Relaxed point defects in ZrO2 (P21/c)

Each is one defect in a periodic cell, named by the atoms that it adds and removes. Nearby atoms may have rearranged, and its site needn't be the most stable one. Unless it was free, the lattice is the bulk crystal's, which may come from another functional.

One interstitial C atom (CO96Zr48, charge +2), relaxed in r2SCAN:
145
Lattice="-4.2926 10.4509 -5.2517 -4.2926 -10.4509 -5.2517 -6.8782 0 10.5326" pbc="T T T"
Zr -8.014 0.193 -8.876
O -8.803 -1.336 -7.737
O -6.956 0.873 -7.168
O -6.936 -4.368 -7.052
Zr -10.438 -0.236 -6.703
Zr -8.114 -2.846 -6.332
Zr -8.124 2.411 -6.322
O -6.38 -1.709 -6.156
O -6.385 3.478 -6.053
O -4.536 -3.96 -5.386
O -4.541 1.263 -5.364
O -4.531 6.479 -5.355
O -4.479 -9.149 -5.311
O -9.692 1.256 -5.345
O -9.222 -1.281 -5.12
O -7.346 1.715 -4.452
O -7.353 -3.472 -4.449
O -7.377 6.948 -4.438
Zr -5.677 -7.565 -4.151
Zr -5.622 -2.396 -4.158
Zr -5.672 8.011 -4.158
Zr -10.792 -2.377 -4.097
Zr -5.636 2.84 -4.133
Zr -8.562 -4.988 -3.721
Zr -3.386 -5.019 -3.73
Zr -8.557 0.201 -3.709
Zr -3.381 0.211 -3.711
Zr -8.562 5.426 -3.706
Zr -3.397 5.44 -3.725
O -6.801 -0.879 -3.456
O -6.818 -6.061 -3.447
O -11.972 -0.846 -3.424
O -6.82 4.35 -3.429
O -4.958 -3.883 -2.753
O -5.077 -9.075 -2.695
O -10.129 -3.881 -2.716
O -10.114 1.34 -2.72
O -4.951 1.347 -2.737
O -4.965 6.578 -2.726
O -4.489 -6.573 -2.509
O -4.476 -1.351 -2.516
O -9.631 -1.338 -2.486
O -9.641 3.879 -2.492
O -4.479 3.892 -2.511
O -12.961 0.945 -1.858
O -2.626 -4.37 -1.821
O -7.787 -4.341 -1.809
O -7.761 0.871 -1.817
O -2.627 0.872 -1.796
O -7.799 6.095 -1.793
Zr -6.067 -5.444 -1.515
Zr -11.263 -0.19 -1.452
Zr -6.043 -0.226 -1.524
Zr -6.057 5.015 -1.508
Zr -8.957 -2.81 -1.108
Zr -3.829 -2.844 -1.115
Zr -8.924 2.391 -1.118
Zr -3.828 2.397 -1.1
Zr -8.998 7.603 -1.084
O -12.314 -1.929 -0.917
O -7.246 -6.967 -0.809
O -2.088 -1.763 -0.826
O -7.229 -1.741 -0.809
O -7.214 3.488 -0.802
O -2.079 3.484 -0.826
O -7.275 8.694 -0.782
O -10.531 -3.978 -0.098
O -5.398 -3.969 -0.11
O -10.448 1.349 -0.098
O -5.385 1.263 -0.112
O -10.564 6.489 -0.096
O -5.403 6.497 -0.095
O -10.073 -6.5 0.123
O -4.913 -6.509 0.126
O -10.049 -1.272 0.147
O -4.901 -1.279 0.119
O -10.04 3.989 0.136
O -4.892 3.963 0.12
C -12.507 0.186 0.525
O -13.17 1.324 0.737
O -8.226 -8.714 0.81
O -8.217 -3.494 0.827
O -8.182 1.735 0.838
O -3.072 1.747 0.825
O -13.406 -3.399 0.908
O -8.234 6.987 0.859
Zr -11.561 -2.543 1.043
Zr -6.487 -7.648 1.117
Zr -6.481 -2.404 1.108
Zr -6.465 2.83 1.113
Zr -11.502 2.905 1.13
Zr -9.365 -5.03 1.531
O -12.791 -0.678 1.474
Zr -9.37 0.22 1.528
Zr -4.256 0.211 1.525
Zr -9.378 5.473 1.556
O -7.682 -0.894 1.831
O -2.495 -0.857 1.816
O -7.659 4.359 1.819
O -7.681 -6.139 1.854
O -12.86 4.239 1.857
O -10.955 -3.923 2.517
O -5.846 -3.898 2.529
O -11.003 1.347 2.521
O -5.832 1.337 2.522
O -10.99 6.561 2.536
O -10.503 -6.582 2.74
O -10.656 -1.359 2.736
O -5.348 -1.359 2.749
O -5.334 3.882 2.744
O -10.478 3.886 2.755
O -10.498 9.106 2.777
O -8.658 -4.369 3.466
O -8.684 0.84 3.466
O -3.536 0.849 3.466
O -8.689 6.029 3.508
Zr -6.928 -5.45 3.747
Zr -12.085 -5.438 3.744
Zr -6.921 -0.227 3.744
Zr -6.918 4.988 3.727
Zr -12.056 -0.161 3.814
Zr -12.075 4.995 3.761
Zr -9.876 -8.012 4.094
Zr -9.845 -2.835 4.162
Zr -9.823 2.394 4.177
Zr -4.691 2.397 4.161
Zr -9.835 7.612 4.164
O -8.092 3.452 4.435
O -8.128 -6.986 4.529
O -8.132 -1.742 4.454
O -6.272 1.263 5.152
O -10.91 -6.51 5.389
O -10.934 -1.261 5.39
O -5.8 -1.278 5.378
O -10.932 3.945 5.389
O -10.959 9.19 5.413
O -9.086 -3.509 6.081
O -9.098 1.74 6.092
Zr -7.358 -2.407 6.374
Zr -7.363 2.824 6.357
Zr -5.118 0.216 6.773
O -8.534 -0.883 7.1
O -8.526 4.377 7.06
O -6.72 1.344 7.787
Zr -7.79 -0.229 9.005

One interstitial C atom (CO96Zr48, charge +4), loosely relaxed in r2SCAN:
145
Lattice="-4.2926 10.4509 -5.2517 -4.2926 -10.4509 -5.2517 -6.8782 0 10.5326" pbc="T T T"
Zr -8.085 0.166 -8.823
O -8.834 -1.355 -7.72
O -6.978 0.793 -7.162
O -6.966 -4.363 -7.057
Zr -10.468 -0.238 -6.678
Zr -8.131 -2.843 -6.314
Zr -8.117 2.405 -6.316
O -6.381 -1.722 -6.162
O -6.367 3.454 -6.081
O -4.551 -3.959 -5.378
O -4.517 6.486 -5.354
O -4.521 -9.154 -5.296
O -9.69 1.247 -5.322
O -4.52 1.262 -5.331
O -9.242 -1.287 -5.121
O -7.326 1.709 -4.46
O -7.368 -3.477 -4.433
O -7.392 6.947 -4.425
Zr -5.707 -7.586 -4.151
Zr -5.623 -2.408 -4.159
Zr -5.689 7.997 -4.155
Zr -10.801 -2.423 -4.117
Zr -5.619 2.841 -4.129
Zr -8.57 -5.02 -3.72
Zr -3.395 -5.002 -3.708
Zr -8.511 0.199 -3.743
Zr -3.369 0.206 -3.694
Zr -8.564 5.402 -3.71
Zr -3.408 5.454 -3.729
O -6.777 -0.866 -3.473
O -6.819 -6.076 -3.441
O -11.96 -0.792 -3.361
O -6.819 4.34 -3.436
O -5.11 -9.077 -2.667
O -10.131 -3.907 -2.705
O -4.968 -3.889 -2.739
O -10.13 1.283 -2.696
O -4.943 1.344 -2.722
O -4.985 6.572 -2.72
O -4.478 -6.591 -2.522
O -9.554 -1.41 -2.533
O -4.466 -1.354 -2.516
O -9.65 3.834 -2.496
O -4.475 3.893 -2.514
O -7.789 -4.411 -1.793
O -2.634 -4.373 -1.811
O -7.798 0.836 -1.802
O -2.596 0.881 -1.792
O -7.814 6.071 -1.781
Zr -6.055 -5.479 -1.505
Zr -10.986 -0.344 -1.527
Zr -6.043 -0.23 -1.521
Zr -6.067 4.999 -1.511
Zr -8.9 -2.889 -1.092
Zr -3.843 -2.846 -1.104
Zr -8.947 2.372 -1.089
Zr -3.836 2.393 -1.099
Zr -9.012 7.574 -1.097
O -12.218 -1.962 -0.966
O -12.971 0.581 -0.986
O -7.246 -7.017 -0.789
O -7.202 -1.781 -0.827
O -2.087 -1.769 -0.829
O -12.394 3.372 -0.8
O -7.236 3.454 -0.813
O -2.079 3.484 -0.831
O -7.304 8.686 -0.757
O -10.53 -3.992 -0.076
O -5.402 -3.991 -0.102
O -10.562 1.231 -0.063
O -5.403 1.253 -0.105
O -10.57 6.474 -0.091
O -5.43 6.492 -0.079
O -10.07 -6.514 0.14
O -4.909 -6.537 0.122
O -9.984 -1.302 0.106
O -4.901 -1.283 0.122
O -10.052 3.965 0.136
O -4.916 3.951 0.116
C -12.915 0.567 0.297
O -8.207 -3.511 0.836
O -3.099 1.749 0.84
O -8.272 -8.727 0.942
O -13.421 -3.311 0.933
O -13.347 1.661 0.889
O -8.25 1.746 0.854
O -8.264 7.006 0.887
Zr -11.566 -2.526 1.003
Zr -6.507 -7.669 1.13
Zr -6.475 -2.417 1.111
O -12.705 -0.428 1.072
Zr -6.485 2.813 1.117
Zr -11.497 2.929 1.178
Zr -9.375 -5.03 1.547
Zr -4.273 0.201 1.536
Zr -9.405 0.212 1.558
Zr -9.384 5.462 1.567
O -7.675 -6.124 1.841
O -7.703 -0.902 1.817
O -2.496 -0.845 1.826
O -12.826 4.309 1.819
O -7.66 4.364 1.82
O -10.963 -3.889 2.517
O -5.852 -3.926 2.53
O -5.857 1.323 2.526
O -10.987 6.577 2.547
O -11.021 1.382 2.56
O -10.544 -6.545 2.748
O -5.363 -1.382 2.742
O -10.738 -1.326 2.687
O -10.466 3.901 2.774
O -5.344 3.855 2.753
O -10.451 9.117 2.776
O -8.68 -4.398 3.493
O -8.713 0.82 3.478
O -3.581 0.821 3.516
O -8.703 6.006 3.538
Zr -6.932 -5.458 3.736
Zr -12.13 -5.394 3.731
Zr -6.948 -0.241 3.718
Zr -6.923 4.978 3.737
Zr -12.053 -0.138 3.848
Zr -12.073 5.011 3.771
Zr -9.95 -7.864 4.171
Zr -9.869 -2.833 4.157
Zr -9.818 2.401 4.203
Zr -4.712 2.395 4.186
Zr -9.806 7.624 4.162
O -8.146 -1.763 4.439
O -8.068 3.418 4.446
O -6.286 1.234 5.16
O -10.922 -6.495 5.379
O -10.928 -1.261 5.385
O -5.817 -1.299 5.354
O -10.93 3.952 5.395
O -10.965 9.191 5.422
O -9.119 -3.481 6.09
O -9.071 1.741 6.12
Zr -7.388 -2.435 6.37
Zr -7.351 2.821 6.369
Zr -5.163 0.114 6.69
O -8.524 4.405 7.031
O -8.486 -0.856 7.1
O -6.479 1.339 7.854
Zr -7.783 -0.241 9.028

One interstitial C atom (CO96Zr48), loosely relaxed in r2SCAN:
145
Lattice="-4.2926 10.4509 -5.2517 -4.2926 -10.4509 -5.2517 -6.8782 0 10.5326" pbc="T T T"
Zr -7.823 0.133 -8.982
O -8.811 -1.369 -7.743
O -6.96 0.858 -7.081
O -6.951 -4.373 -7.036
Zr -10.38 -0.214 -6.746
Zr -8.129 -2.834 -6.336
Zr -8.129 2.385 -6.349
O -6.367 -1.742 -6.139
O -6.392 3.48 -6.051
O -4.509 -9.167 -5.36
O -4.536 -3.96 -5.368
O -4.544 1.268 -5.359
O -9.7 1.265 -5.348
O -4.543 6.46 -5.345
O -9.219 -1.268 -5.113
O -7.361 -3.469 -4.435
O -7.372 1.734 -4.43
O -7.397 6.94 -4.438
Zr -5.632 -2.385 -4.156
Zr -5.642 -7.604 -4.126
Zr -10.802 -2.346 -4.082
Zr -5.652 2.834 -4.132
Zr -5.687 8.015 -4.139
Zr -8.559 -4.985 -3.711
Zr -3.385 -5.01 -3.716
Zr -8.579 0.215 -3.692
Zr -3.393 0.216 -3.713
Zr -8.573 5.428 -3.704
Zr -3.405 5.444 -3.717
O -6.82 -6.078 -3.441
O -12.013 -0.852 -3.38
O -6.817 -0.871 -3.448
O -6.827 4.354 -3.42
O -5.036 -9.078 -2.717
O -10.14 -3.87 -2.71
O -4.969 -3.875 -2.746
O -4.963 1.347 -2.734
O -10.118 1.358 -2.712
O -4.98 6.56 -2.72
O -4.488 -6.558 -2.498
O -9.655 -1.322 -2.471
O -4.492 -1.343 -2.511
O -9.649 3.892 -2.484
O -4.489 3.885 -2.502
O -12.894 1.107 -1.958
O -2.64 -4.36 -1.806
O -7.802 -4.332 -1.8
O -7.77 0.881 -1.802
O -2.641 0.871 -1.796
O -7.799 6.109 -1.785
Zr -6.075 -5.439 -1.514
Zr -6.058 -0.221 -1.518
Zr -6.061 5.017 -1.5
Zr -11.366 -0.159 -1.392
Zr -8.993 -2.795 -1.096
Zr -3.846 -2.84 -1.106
Zr -8.95 2.394 -1.103
Zr -3.823 2.398 -1.092
Zr -8.985 7.626 -1.074
O -12.294 -1.967 -0.889
O -7.252 -6.952 -0.808
O -7.25 -1.733 -0.804
O -2.14 -1.746 -0.822
O -7.226 3.494 -0.794
O -2.077 3.478 -0.818
O -7.269 8.731 -0.769
O -10.545 -3.966 -0.075
O -5.423 -3.963 -0.103
O -10.464 1.341 -0.083
O -5.392 1.271 -0.109
O -10.56 6.507 -0.085
O -5.411 6.505 -0.086
O -10.072 -6.492 0.138
O -4.928 -6.503 0.135
O -4.923 -1.273 0.123
O -10.03 3.999 0.138
O -4.901 3.969 0.128
O -10.063 -1.259 0.169
C -12.894 0.195 0.378
O -8.207 -8.727 0.76
O -8.229 -3.481 0.836
O -13.143 1.567 0.843
O -8.188 1.743 0.847
O -3.072 1.744 0.826
O -13.424 -3.399 0.923
O -8.233 6.994 0.866
Zr -6.496 -7.636 1.124
Zr -11.601 -2.456 1.094
Zr -6.497 -2.395 1.116
Zr -6.479 2.84 1.12
Zr -11.525 2.896 1.146
Zr -9.391 -5.009 1.546
Zr -9.396 0.228 1.543
Zr -4.259 0.218 1.528
Zr -9.389 5.476 1.567
O -12.713 -0.659 1.666
O -7.678 -0.874 1.835
O -2.532 -0.88 1.823
O -7.664 4.371 1.83
O -7.69 -6.123 1.852
O -12.843 4.297 1.866
O -10.98 -3.896 2.535
O -5.841 -3.88 2.534
O -5.83 1.347 2.524
O -10.955 1.37 2.555
O -10.99 6.584 2.55
O -10.508 -6.57 2.77
O -10.551 -1.352 2.772
O -5.348 -1.348 2.756
O -10.482 3.902 2.778
O -5.345 3.895 2.754
O -10.486 9.129 2.794
O -3.513 0.868 3.441
O -8.658 -4.343 3.464
O -8.658 0.862 3.479
O -8.701 6.029 3.519
Zr -6.923 -0.221 3.748
Zr -6.925 5.006 3.75
Zr -12.092 -5.437 3.765
Zr -6.931 -5.437 3.759
Zr -12.072 -0.165 3.774
Zr -12.084 4.998 3.774
Zr -9.866 -8.018 4.145
Zr -9.847 -2.825 4.179
Zr -9.83 2.396 4.19
Zr -4.684 2.398 4.152
Zr -9.842 7.626 4.189
O -8.132 -6.919 4.534
O -8.12 -1.736 4.466
O -8.095 3.466 4.454
O -6.272 1.279 5.152
O -10.92 -6.505 5.415
O -10.938 -1.259 5.401
O -5.796 -1.263 5.386
O -10.936 3.941 5.406
O -11.049 9.101 5.397
O -9.083 -3.492 6.1
O -9.093 1.745 6.105
Zr -7.354 -2.39 6.387
Zr -7.359 2.836 6.376
Zr -5.124 0.25 6.772
O -8.537 -0.873 7.102
O -8.531 4.379 7.075
O -6.716 1.348 7.787
Zr -7.793 -0.23 9.023

One interstitial C atom (CO96Zr48, charge +1, atomic moments summing to 0.7 μB), loosely relaxed in r2SCAN:
145
Lattice="-4.2926 10.4509 -5.2517 -4.2926 -10.4509 -5.2517 -6.8782 0 10.5326" pbc="T T T"
Zr -7.915 0.173 -8.931
O -8.8 -1.336 -7.747
O -6.964 0.87 -7.113
O -6.946 -4.366 -7.042
Zr -10.402 -0.219 -6.727
Zr -8.123 -2.83 -6.335
Zr -8.124 2.405 -6.333
O -6.37 -1.724 -6.152
O -6.389 3.486 -6.051
O -4.534 -3.955 -5.377
O -9.695 1.267 -5.35
O -4.544 1.271 -5.362
O -4.536 6.475 -5.35
O -4.474 -9.165 -5.334
O -9.219 -1.267 -5.116
O -7.357 -3.464 -4.444
O -7.362 1.734 -4.436
O -7.382 6.951 -4.438
Zr -5.626 -2.385 -4.159
Zr -5.661 -7.577 -4.137
Zr -10.798 -2.354 -4.088
Zr -5.644 2.844 -4.131
Zr -5.674 8.023 -4.149
Zr -8.561 -4.98 -3.716
Zr -3.384 -5.008 -3.722
Zr -8.569 0.214 -3.697
Zr -3.386 0.218 -3.715
Zr -8.564 5.435 -3.706
Zr -3.402 5.447 -3.72
O -6.808 -0.869 -3.454
O -6.819 -6.066 -3.444
O -11.997 -0.845 -3.399
O -6.821 4.361 -3.424
O -5.041 -9.084 -2.72
O -10.134 -3.87 -2.712
O -4.962 -3.872 -2.75
O -10.118 1.354 -2.716
O -4.955 1.352 -2.736
O -4.971 6.581 -2.722
O -4.493 -6.563 -2.501
O -9.645 -1.324 -2.477
O -4.483 -1.342 -2.513
O -9.644 3.893 -2.489
O -4.483 3.894 -2.506
O -12.932 1.035 -1.905
O -2.632 -4.359 -1.814
O -7.795 -4.33 -1.806
O -7.764 0.881 -1.809
O -2.632 0.877 -1.797
O -7.797 6.11 -1.788
Zr -6.071 -5.435 -1.512
Zr -6.051 -0.218 -1.521
Zr -6.058 5.022 -1.503
Zr -11.323 -0.174 -1.416
Zr -8.976 -2.796 -1.101
Zr -3.835 -2.836 -1.109
Zr -8.937 2.398 -1.112
Zr -3.825 2.403 -1.096
Zr -8.989 7.623 -1.079
O -12.299 -1.958 -0.905
O -7.248 -6.953 -0.808
O -7.239 -1.731 -0.807
O -2.106 -1.749 -0.823
O -7.219 3.497 -0.798
O -2.073 3.483 -0.821
O -7.269 8.721 -0.775
O -10.54 -3.965 -0.083
O -5.408 -3.959 -0.107
O -5.386 1.272 -0.11
O -10.453 1.352 -0.095
O -10.56 6.505 -0.091
O -5.407 6.508 -0.089
O -10.071 -6.49 0.13
O -4.921 -6.498 0.133
O -4.911 -1.27 0.12
O -10.035 3.998 0.137
O -4.895 3.971 0.125
O -10.057 -1.262 0.159
C -12.665 0.191 0.479
O -8.216 -8.714 0.786
O -8.221 -3.482 0.831
O -13.143 1.472 0.821
O -8.184 1.744 0.842
O -3.067 1.746 0.823
O -13.414 -3.397 0.916
O -8.233 6.997 0.863
Zr -6.49 -7.636 1.122
Zr -11.583 -2.492 1.07
Zr -6.489 -2.392 1.113
Zr -6.473 2.84 1.117
Zr -11.516 2.902 1.141
Zr -9.378 -5.013 1.539
Zr -9.386 0.23 1.534
Zr -4.258 0.219 1.528
O -12.763 -0.648 1.611
Zr -9.383 5.476 1.559
O -7.68 -0.878 1.832
O -2.516 -0.869 1.819
O -7.66 4.371 1.824
O -7.685 -6.125 1.853
O -12.852 4.273 1.864
O -10.969 -3.902 2.525
O -5.841 -3.882 2.531
O -5.828 1.348 2.523
O -10.971 1.365 2.543
O -10.989 6.577 2.542
O -10.505 -6.567 2.756
O -10.599 -1.349 2.753
O -5.346 -1.346 2.752
O -10.481 3.899 2.767
O -5.338 3.894 2.75
O -10.491 9.123 2.788
O -8.657 -4.348 3.464
O -8.667 0.857 3.472
O -3.516 0.868 3.451
O -8.697 6.029 3.513
Zr -6.921 -0.219 3.745
Zr -6.921 5.002 3.74
Zr -12.089 -5.431 3.756
Zr -6.927 -5.437 3.754
Zr -12.065 -0.157 3.789
Zr -12.079 5.003 3.768
Zr -9.866 -8.002 4.122
Zr -9.845 -2.823 4.169
Zr -9.826 2.399 4.183
Zr -4.686 2.402 4.157
Zr -9.836 7.618 4.175
O -8.093 3.464 4.445
O -8.13 -6.942 4.533
O -8.124 -1.734 4.459
O -6.27 1.277 5.152
O -10.915 -6.505 5.406
O -10.936 -1.254 5.394
O -5.796 -1.264 5.383
O -10.934 3.949 5.398
O -10.989 9.152 5.408
O -9.083 -3.495 6.09
O -9.095 1.748 6.098
Zr -7.354 -2.392 6.38
Zr -7.36 2.836 6.366
Zr -5.122 0.241 6.773
O -8.534 -0.872 7.1
O -8.53 4.382 7.07
O -6.72 1.355 7.787
Zr -7.79 -0.223 9.009

One interstitial C atom (CO48Zr24, charge +4), loosely relaxed in HSE06:
73
Lattice="6.0163 -5.2254 -5.2712 6.0163 5.2254 -5.2712 3.4307 0 10.5131" pbc="T T T"
O 8.423 0.742 -6.998
Zr 10.15 -0.262 -6.757
Zr 7.391 2.422 -6.389
O 9.077 -1.889 -6.095
O 10.986 1.218 -5.364
O 6.249 -1.259 -5.191
O 11.429 -1.285 -5.156
O 6.222 3.971 -5.143
O 8.133 -3.579 -4.423
O 8.092 1.894 -4.384
Zr 9.943 2.689 -4.309
Zr 9.998 -2.31 -4.121
Zr 6.971 0.247 -3.765
Zr 12.16 0.208 -3.733
Zr 6.505 -5.069 -3.616
O 8.705 -0.868 -3.531
O 10.568 1.321 -2.784
O 5.205 -3.876 -2.69
O 5.36 1.291 -2.733
O 5.916 -1.407 -2.595
O 11.035 -1.326 -2.524
O 5.767 3.842 -2.506
O 7.637 -4.468 -1.969
O 12.91 0.928 -1.854
O 7.675 0.82 -1.84
Zr 4.493 -0.35 -1.552
Zr 9.423 -0.209 -1.554
Zr 14.578 -0.236 -1.542
Zr 6.573 -2.882 -1.118
Zr 6.529 2.359 -1.107
O 3.268 -1.979 -0.994
O 2.513 0.577 -1.022
O 8.285 -1.798 -0.867
O 8.233 3.49 -0.932
O 10.083 1.271 -0.169
O 4.931 1.212 -0.09
O 5.511 -1.328 0.057
O 10.548 -1.266 0.108
C 2.554 0.562 0.261
O 7.332 -3.55 0.738
O 7.246 1.741 0.786
O 12.346 1.793 0.805
O 2.765 -0.435 1.034
Zr 8.985 -2.377 1.077
Zr 8.972 2.795 1.061
Zr 6.058 0.209 1.528
Zr 11.218 0.221 1.497
O 7.749 -0.903 1.809
O 12.98 -0.829 1.789
O 7.861 4.345 1.821
O 4.457 1.38 2.525
O 9.637 1.372 2.48
O 9.853 -3.874 2.562
O 4.749 -1.329 2.643
O 10.064 -1.307 2.708
O 10.183 3.904 2.733
O 6.767 0.876 3.433
Zr 8.506 -0.147 3.701
Zr 3.411 -0.148 3.769
Zr 5.617 -2.833 4.113
Zr 10.646 -2.64 4.134
Zr 5.633 2.424 4.177
O 7.361 3.467 4.448
O 7.309 -1.673 4.466
O 4.051 1.24 5.147
O 9.232 1.279 5.141
O 9.196 -3.909 5.2
O 4.519 -1.264 5.327
O 6.33 1.741 6.154
Zr 8.02 -2.345 6.33
Zr 8.068 2.757 6.341
Zr 5.151 0.125 6.699
O 6.932 -0.759 7.14

One interstitial C atom (CO48Zr24, charge +3, atomic moments summing to 0.7 μB), loosely relaxed in HSE06:
73
Lattice="6.0163 -5.2254 -5.2712 6.0163 5.2254 -5.2712 3.4307 0 10.5131" pbc="T T T"
O 8.442 0.752 -7.012
Zr 10.189 -0.247 -6.782
Zr 7.382 2.412 -6.386
O 9.095 -1.873 -6.117
O 10.974 1.238 -5.366
O 6.259 -1.278 -5.182
O 11.434 -1.27 -5.173
O 6.203 3.93 -5.166
O 8.152 -3.51 -4.371
O 8.083 1.875 -4.385
Zr 9.92 2.721 -4.292
Zr 9.985 -2.33 -4.144
Zr 6.961 0.23 -3.757
Zr 6.588 -5.069 -3.669
Zr 12.146 0.215 -3.742
O 8.708 -0.86 -3.532
O 10.559 1.327 -2.783
O 5.226 -3.867 -2.706
O 5.351 1.294 -2.734
O 5.892 -1.389 -2.579
O 11.03 -1.327 -2.532
O 5.777 3.832 -2.527
O 7.631 -4.464 -1.918
O 12.899 0.917 -1.852
O 7.673 0.817 -1.837
Zr 9.424 -0.212 -1.562
Zr 4.442 -0.314 -1.516
Zr 14.58 -0.237 -1.547
Zr 6.554 -2.873 -1.128
Zr 6.527 2.371 -1.124
O 3.242 -1.962 -0.965
O 2.487 0.577 -1.01
O 8.282 -1.796 -0.872
O 8.254 3.477 -0.949
O 10.087 1.267 -0.167
O 4.962 1.236 -0.099
O 5.497 -1.309 0.061
O 10.549 -1.269 0.102
C 2.371 0.508 0.318
O 7.311 -3.524 0.754
O 7.256 1.751 0.787
O 12.347 1.794 0.812
Zr 8.988 -2.384 1.073
Zr 8.977 2.797 1.055
O 2.826 -0.439 1.156
Zr 6.065 0.214 1.52
Zr 11.221 0.217 1.5
O 7.767 -0.894 1.799
O 12.975 -0.834 1.777
O 7.86 4.357 1.802
O 9.848 -3.879 2.548
O 4.489 1.385 2.523
O 9.639 1.365 2.479
O 4.796 -1.338 2.66
O 10.076 -1.323 2.715
O 10.171 3.891 2.72
O 6.783 0.871 3.432
Zr 8.516 -0.167 3.702
Zr 3.407 -0.144 3.735
Zr 5.622 -2.832 4.116
Zr 10.677 -2.673 4.149
Zr 5.635 2.419 4.167
O 7.354 3.467 4.435
O 7.318 -1.681 4.468
O 4.045 1.24 5.132
O 9.23 1.256 5.14
O 9.181 -3.916 5.174
O 4.521 -1.264 5.322
O 6.327 1.735 6.145
Zr 8.039 -2.356 6.348
Zr 8.075 2.763 6.341
Zr 5.149 0.12 6.694
O 6.921 -0.767 7.148

One interstitial C atom (CO48Zr24, charge +2), loosely relaxed in HSE06:
73
Lattice="6.0163 -5.2254 -5.2712 6.0163 5.2254 -5.2712 3.4307 0 10.5131" pbc="T T T"
O 8.457 0.776 -7.043
Zr 10.171 -0.252 -6.762
Zr 7.357 2.39 -6.376
O 9.047 -1.79 -6.002
O 10.949 1.251 -5.385
O 6.265 -1.294 -5.158
O 11.426 -1.244 -5.156
O 6.229 3.961 -5.127
O 8.095 1.79 -4.405
Zr 9.916 2.681 -4.252
Zr 9.985 -2.318 -4.156
Zr 6.912 0.195 -3.727
Zr 12.149 0.223 -3.743
Zr 6.584 -5.031 -3.634
O 8.642 -0.964 -3.453
O 10.543 1.308 -2.781
O 5.225 -3.857 -2.711
O 5.372 1.345 -2.747
O 5.834 -1.343 -2.531
O 11.021 -1.337 -2.539
O 5.795 3.886 -2.502
O 7.652 -4.342 -1.948
O 7.713 0.859 -1.85
O 2.506 0.953 -1.875
O 12.866 0.905 -1.84
Zr 14.564 -0.223 -1.55
Zr 4.195 -0.189 -1.47
Zr 9.423 -0.229 -1.548
Zr 6.491 -2.792 -1.122
Zr 6.551 2.368 -1.129
O 3.149 -1.93 -0.933
O 8.239 3.537 -0.903
O 8.229 -1.741 -0.831
O 10.085 1.279 -0.159
O 5.024 1.34 -0.116
O 5.416 -1.278 0.119
O 10.547 -1.263 0.093
C 2.952 0.187 0.503
O 2.289 1.316 0.714
O 7.265 -3.499 0.754
O 7.304 1.735 0.775
O 12.381 1.754 0.797
Zr 8.964 -2.379 1.071
Zr 9.007 2.826 1.08
O 2.669 -0.683 1.453
Zr 6.093 0.224 1.503
Zr 11.22 0.221 1.495
O 7.772 -0.893 1.818
O 12.957 -0.88 1.815
O 7.824 4.343 1.814
O 9.613 -3.871 2.5
O 4.477 1.353 2.493
O 9.647 1.352 2.48
O 4.813 -1.347 2.715
O 10.1 -1.347 2.712
O 10.132 3.892 2.753
O 6.803 0.877 3.411
Zr 8.536 -0.2 3.714
Zr 3.416 -0.147 3.784
Zr 5.621 -2.819 4.142
Zr 10.722 -2.791 4.063
Zr 5.654 2.407 4.151
O 7.366 3.484 4.435
O 7.336 -1.701 4.453
O 4.051 1.273 5.136
O 9.212 1.252 5.138
O 9.261 -3.925 5.19
O 4.532 -1.252 5.368
O 6.365 1.742 6.038
Zr 8.086 2.77 6.342
Zr 8.048 -2.321 6.366
Zr 5.188 0.225 6.791
O 6.915 -0.824 7.085

One interstitial C atom (CO48Zr24, charge +1, atomic moments summing to 0.6 μB), loosely relaxed in HSE06:
73
Lattice="6.0163 -5.2254 -5.2712 6.0163 5.2254 -5.2712 3.4307 0 10.5131" pbc="T T T"
O 8.481 0.79 -7.049
Zr 10.214 -0.236 -6.768
Zr 7.319 -2.787 -6.411
Zr 7.365 2.383 -6.356
O 9.061 -1.741 -5.994
O 10.949 1.262 -5.369
O 11.446 -1.239 -5.154
O 6.27 -1.302 -5.124
O 6.207 3.916 -5.123
O 8.348 -3.766 -4.468
O 8.095 1.788 -4.386
Zr 9.904 2.729 -4.22
Zr 9.973 -2.326 -4.148
Zr 6.703 -5.053 -3.686
Zr 6.914 0.196 -3.704
Zr 12.142 0.234 -3.736
O 8.649 -0.945 -3.43
O 10.54 1.324 -2.766
O 5.272 -3.868 -2.729
O 5.375 1.347 -2.737
O 5.825 -1.336 -2.502
O 11.022 -1.323 -2.528
O 5.81 3.889 -2.506
O 7.647 -4.346 -1.883
O 2.545 1.038 -1.922
O 7.715 0.863 -1.83
O 12.871 0.91 -1.834
Zr 9.423 -0.227 -1.535
Zr 14.572 -0.223 -1.54
Zr 4.14 -0.18 -1.416
Zr 6.486 -2.797 -1.115
Zr 6.543 2.377 -1.124
O 3.167 -1.963 -0.906
O 8.258 3.518 -0.895
O 8.23 -1.736 -0.817
O 5.03 1.345 -0.108
O 10.096 1.277 -0.142
O 5.413 -1.271 0.144
O 10.549 -1.266 0.109
C 2.806 0.191 0.466
O 7.259 -3.484 0.78
O 7.309 1.739 0.787
O 12.401 1.739 0.806
Zr 8.965 -2.38 1.085
Zr 9.008 2.83 1.085
Zr 6.085 0.227 1.513
Zr 11.227 0.221 1.514
O 2.709 -0.651 1.596
O 7.783 -0.886 1.828
O 12.944 -0.904 1.83
O 7.829 4.351 1.815
O 9.623 -3.87 2.506
O 4.514 1.369 2.518
O 9.657 1.357 2.494
O 4.879 -1.344 2.742
O 10.104 -1.345 2.738
O 10.142 3.898 2.771
O 6.831 0.888 3.412
Zr 8.539 -0.206 3.731
Zr 3.409 -0.152 3.762
Zr 5.633 -2.816 4.159
Zr 5.655 2.4 4.153
O 7.354 3.5 4.444
O 7.347 -1.7 4.479
O 9.222 1.237 5.147
O 4.05 1.277 5.14
O 9.277 -3.95 5.171
O 4.537 -1.251 5.381
O 6.39 1.709 6.009
Zr 8.067 -2.33 6.399
Zr 8.091 2.774 6.358
Zr 5.189 0.236 6.791
O 6.894 -0.853 7.126
